Relaxed structures: P6/mmm YB2(10-11) on Pmmn Ag3Sn(001)

7 cells of YB2(10-11) on 4 of Ag3Sn(001), with [10-1-2] along [100]; the film is strained by +4.4% and −0.8% in the plane and −0.4% along its normal. The learned potential PET-MAD placed the film on the substrate, for up to three pairs of terminations. DFT then relaxed up to 6 Å on each side of the interface, with the rest of the substrate held and the rest of the film rigid, and the same atoms of each slab alone.

The interface (72 Ag, 84 B, 24 Sn and 42 Y atoms), relaxed in r2SCAN+rVV10:
222
Lattice="-9.527 0 0 -4.7635 -12.0431 0 0 0 40.96" pbc="T T F"
Sn -7.144 -6.02 6.685
Sn -2.381 -6.02 6.685
Sn -7.144 0.001 6.685
Sn -2.381 0.001 6.685
Ag -11.907 -9.032 6.918
Ag -7.143 -9.032 6.918
Ag -7.143 -3.011 6.918
Ag -2.38 -3.011 6.918
Ag -9.523 -10.571 7.56
Ag -4.76 -10.571 7.56
Ag -9.525 -7.495 7.564
Ag -4.762 -7.495 7.564
Ag -9.523 -4.549 7.56
Ag -4.76 -4.549 7.56
Ag -9.525 -1.474 7.564
Ag -4.762 -1.474 7.564
Ag -11.908 -10.569 9.313
Ag -7.144 -10.569 9.313
Ag -11.908 -7.499 9.315
Ag -7.145 -7.499 9.315
Ag -7.144 -4.548 9.313
Ag -2.381 -4.548 9.313
Ag -7.145 -1.478 9.315
Ag -2.381 -1.478 9.315
Ag -9.529 -6.022 10.115
Ag -4.765 -6.022 10.115
Ag -4.765 -0.001 10.115
Ag -0.002 -0.001 10.115
Sn -9.527 -9.034 10.171
Sn -4.764 -9.034 10.171
Sn -9.527 -3.012 10.171
Sn -4.764 -3.012 10.171
Ag -11.909 -9.032 11.92
Ag -7.145 -9.032 11.92
Sn -7.145 -6.021 11.895
Sn -2.382 -6.021 11.895
Ag -7.145 -3.011 11.92
Ag -2.382 -3.011 11.92
Sn -7.145 0 11.895
Sn -2.382 0 11.895
Ag -9.527 -10.538 12.767
Ag -4.763 -10.538 12.767
Ag -9.527 -7.526 12.767
Ag -4.763 -7.526 12.767
Ag -9.527 -4.517 12.767
Ag -4.764 -4.517 12.767
Ag -9.527 -1.505 12.767
Ag -4.763 -1.505 12.767
Ag -11.909 -10.537 14.451
Ag -7.145 -10.537 14.451
Ag -11.909 -7.527 14.451
Ag -7.145 -7.527 14.451
Ag -7.145 -4.516 14.451
Ag -2.382 -4.516 14.451
Ag -7.145 -1.506 14.451
Ag -2.382 -1.506 14.451
Sn -9.527 -9.032 15.323
Sn -4.763 -9.032 15.323
Ag -9.527 -6.021 15.297
Ag -4.764 -6.021 15.297
Sn -9.527 -3.011 15.323
Sn -4.763 -3.011 15.323
Ag -4.764 0 15.297
Ag 0 0 15.297
Ag -7.145 -9.029 17.011
Ag -2.381 -3.012 17.016
Sn -2.402 -0.006 17.027
Ag -11.913 -9.044 17.11
Sn -11.907 -6.039 17.066
Sn -7.149 -5.994 17.057
Ag -7.148 -2.986 17.102
Sn -11.908 -12.033 17.185
Ag -4.755 -10.535 17.912
Ag -9.541 -7.565 17.888
Ag -4.773 -4.474 17.879
Ag -9.523 -1.509 17.902
Ag -9.564 -10.552 17.976
Ag -4.745 -7.487 17.951
Ag -9.511 -4.556 17.958
Ag -4.804 -1.475 17.982
Ag -7.173 -10.526 19.509
Ag -7.149 -7.52 19.523
Ag -2.389 -4.519 19.535
Ag -2.41 -1.514 19.517
Ag -11.87 -7.49 19.696
Ag -7.111 -4.541 19.669
Ag -11.889 -10.521 19.786
Ag -7.132 -1.52 19.765
Sn -4.818 -9.04 20.417
Sn -9.576 -3 20.42
Ag -0.16 -0.004 20.436
Ag -9.512 -6.006 20.497
Ag -4.773 -6.031 20.485
Sn -9.421 -8.96 20.584
Sn -4.67 -3.083 20.568
Ag -4.613 0 20.689
B -9.893 -10.366 22.607
Y -7.174 -10.375 22.616
Y -12.017 -8.629 22.637
B -9.865 -6.888 22.629
Y -7.19 -6.939 22.599
B -5.096 -5.227 22.639
Y -2.433 -5.175 22.602
Y -7.247 -3.484 22.631
B -5.133 -1.753 22.612
Y -2.417 -1.736 22.616
Y -7.261 -0.037 22.638
B -5.089 -8.688 22.677
B -9.852 -3.418 22.671
B -0.319 -0.033 22.7
B -9.303 -8.629 23.212
B -9.314 -5.215 23.244
B -4.541 -3.481 23.222
B -4.549 -0.033 23.192
B -4.554 -10.379 23.33
B -4.552 -6.895 23.26
B -9.32 -1.731 23.332
B -8.159 -8.645 24.631
B -3.404 -6.89 24.642
B -8.168 -5.223 24.634
B -3.397 -3.461 24.634
B -3.402 -0.034 24.621
B -12.929 -10.366 24.671
B -8.167 -1.749 24.674
Y -10.31 -10.359 25.044
Y -5.547 -1.748 25.046
Y -5.538 -8.621 25.067
Y -10.316 -6.927 25.058
Y -5.552 -5.183 25.062
Y -10.301 -3.488 25.064
Y -0.793 -0.035 25.104
B -7.614 -10.351 25.409
B -12.359 -8.639 25.427
B -7.609 -6.914 25.406
B -2.841 -5.197 25.411
B -7.597 -3.469 25.426
B -2.851 -1.758 25.408
B -7.593 -0.033 25.438
B -6.517 -10.347 26.926
B -11.266 -8.637 26.924
B -6.51 -6.916 26.922
B -11.272 -5.195 26.922
B -6.503 -3.475 26.924
B -1.753 -1.762 26.927
B -6.498 -0.033 26.928
Y -13.357 -10.357 27.311
Y -8.594 -8.636 27.311
Y -3.83 -6.916 27.311
Y -8.594 -5.195 27.311
Y -3.83 -3.475 27.311
Y -8.594 -1.754 27.311
Y -3.83 -0.034 27.311
B -10.687 -10.357 27.704
B -5.924 -8.637 27.704
B -10.687 -6.916 27.704
B -5.924 -5.196 27.704
B -10.687 -3.475 27.704
B -5.924 -1.755 27.704
B -1.16 -0.034 27.704
B -9.582 -10.357 29.202
B -4.818 -8.636 29.202
B -9.582 -6.916 29.202
B -4.818 -5.195 29.202
B -9.582 -3.475 29.202
B -4.818 -1.754 29.202
B -0.055 -0.034 29.202
Y -6.91 -10.357 29.596
Y -11.673 -8.636 29.596
Y -6.91 -6.916 29.596
Y -2.146 -5.195 29.596
Y -6.91 -3.475 29.596
Y -2.146 -1.754 29.596
Y -6.91 -0.034 29.596
B -4.227 -10.356 29.981
B -8.991 -8.636 29.981
B -4.227 -6.915 29.981
B -8.991 -5.195 29.981
B -4.227 -3.474 29.981
B -8.991 -1.754 29.981
B -4.227 -0.034 29.981
B -12.66 -10.356 31.522
B -7.897 -8.635 31.522
B -3.133 -6.915 31.522
B -7.897 -5.194 31.522
B -3.133 -3.474 31.522
B -7.897 -1.754 31.522
B -3.133 -0.033 31.522
Y -9.971 -10.357 31.825
Y -5.207 -8.637 31.825
Y -9.971 -6.916 31.825
Y -5.207 -5.196 31.825
Y -9.971 -3.475 31.825
Y -5.207 -1.755 31.825
Y -0.444 -0.034 31.825
B -7.329 -10.355 32.279
B -12.092 -8.635 32.279
B -7.329 -6.915 32.279
B -2.565 -5.194 32.279
B -7.329 -3.474 32.279
B -2.565 -1.753 32.279
B -7.329 -0.033 32.279
B -6.134 -10.354 33.758
B -10.898 -8.634 33.758
B -6.134 -6.913 33.758
B -10.898 -5.193 33.758
B -6.134 -3.473 33.758
B -1.371 -1.752 33.758
B -6.134 -0.032 33.758
Y -12.992 -10.354 34.285
B -10.323 -10.354 34.267
Y -8.229 -8.634 34.285
B -5.559 -8.634 34.267
B -10.323 -6.914 34.267
Y -3.466 -6.913 34.285
Y -8.229 -5.193 34.285
B -5.559 -5.193 34.267
B -10.323 -3.473 34.267
Y -3.466 -3.473 34.285
Y -8.229 -1.752 34.285
B -5.559 -1.752 34.267
Y -3.466 -0.032 34.285
B -0.796 -0.032 34.267

The strained slab of P6/mmm YB2(10-11) alone (84 B and 42 Y atoms), relaxed in r2SCAN+rVV10:
126
Lattice="-9.527 0 0 -4.7635 -12.0431 0 0 0 25.6" pbc="T T F"
B -9.883 -10.356 7.017
Y -7.226 -10.363 7.002
Y -11.99 -8.642 7.002
B -5.119 -8.636 7.017
B -9.883 -6.915 7.017
Y -7.226 -6.922 7.002
B -5.119 -5.195 7.017
Y -2.463 -5.201 7.002
B -9.883 -3.475 7.017
Y -7.226 -3.481 7.002
B -5.119 -1.754 7.017
Y -2.462 -1.76 7.002
Y -7.226 -0.04 7.002
B -0.356 -0.034 7.017
B -4.566 -10.361 7.528
B -9.329 -8.64 7.529
B -4.566 -6.919 7.528
B -9.329 -5.199 7.529
B -4.566 -3.479 7.529
B -9.329 -1.759 7.528
B -4.566 -0.038 7.528
B -12.913 -10.358 8.988
B -8.149 -8.638 8.988
B -3.386 -6.918 8.988
B -8.149 -5.197 8.988
B -3.386 -3.476 8.989
B -8.149 -1.756 8.988
B -3.386 -0.036 8.988
Y -10.297 -10.357 9.431
Y -5.534 -8.636 9.431
Y -10.297 -6.916 9.431
Y -5.534 -5.195 9.431
Y -10.297 -3.475 9.431
Y -5.534 -1.754 9.431
Y -0.77 -0.034 9.431
B -7.591 -10.358 9.762
B -12.354 -8.637 9.762
B -7.591 -6.917 9.761
B -2.828 -5.197 9.761
B -7.591 -3.476 9.761
B -2.828 -1.755 9.762
B -7.591 -0.035 9.762
B -6.5 -10.357 11.274
B -11.264 -8.637 11.274
B -6.5 -6.916 11.274
B -11.264 -5.196 11.274
B -6.5 -3.475 11.274
B -1.737 -1.755 11.274
B -6.5 -0.035 11.274
Y -13.351 -10.358 11.659
Y -8.588 -8.638 11.659
Y -3.824 -6.918 11.659
Y -8.588 -5.197 11.659
Y -3.824 -3.477 11.659
Y -8.588 -1.756 11.659
Y -3.824 -0.036 11.659
B -10.681 -10.359 12.053
B -5.918 -8.639 12.053
B -10.681 -6.918 12.053
B -5.918 -5.198 12.053
B -10.681 -3.477 12.053
B -5.918 -1.757 12.053
B -1.154 -0.036 12.053
B -9.576 -10.359 13.55
B -4.813 -8.638 13.55
B -9.576 -6.918 13.55
B -4.813 -5.197 13.55
B -9.576 -3.477 13.55
B -4.813 -1.756 13.55
B -0.049 -0.036 13.55
Y -6.904 -10.358 13.945
Y -11.668 -8.638 13.945
Y -6.904 -6.918 13.945
Y -2.14 -5.197 13.945
Y -6.904 -3.477 13.945
Y -2.141 -1.756 13.945
Y -6.904 -0.036 13.945
B -4.221 -10.358 14.329
B -8.985 -8.638 14.329
B -4.221 -6.917 14.329
B -8.985 -5.197 14.329
B -4.221 -3.476 14.329
B -8.985 -1.756 14.329
B -4.221 -0.036 14.329
B -12.655 -10.358 15.871
B -7.891 -8.637 15.871
B -3.127 -6.917 15.871
B -7.891 -5.196 15.871
B -3.127 -3.476 15.871
B -7.891 -1.755 15.871
B -3.127 -0.035 15.871
Y -9.965 -10.359 16.173
Y -5.201 -8.639 16.173
Y -9.965 -6.918 16.173
Y -5.201 -5.198 16.173
Y -9.965 -3.477 16.173
Y -5.201 -1.757 16.173
Y -0.438 -0.036 16.173
B -7.323 -10.357 16.628
B -12.087 -8.637 16.628
B -7.323 -6.916 16.628
B -2.559 -5.196 16.628
B -7.323 -3.476 16.628
B -2.559 -1.755 16.628
B -7.323 -0.035 16.628
B -6.128 -10.356 18.107
B -10.892 -8.636 18.107
B -6.128 -6.915 18.107
B -10.892 -5.195 18.107
B -6.128 -3.474 18.107
B -1.365 -1.754 18.107
B -6.128 -0.034 18.107
Y -12.987 -10.356 18.634
B -10.317 -10.356 18.615
Y -8.223 -8.636 18.634
B -5.554 -8.636 18.615
B -10.317 -6.915 18.615
Y -3.46 -6.915 18.634
Y -8.223 -5.195 18.634
B -5.554 -5.195 18.615
B -10.317 -3.475 18.615
Y -3.46 -3.475 18.634
Y -8.223 -1.754 18.634
B -5.554 -1.754 18.615
Y -3.46 -0.034 18.634
B -0.79 -0.034 18.615
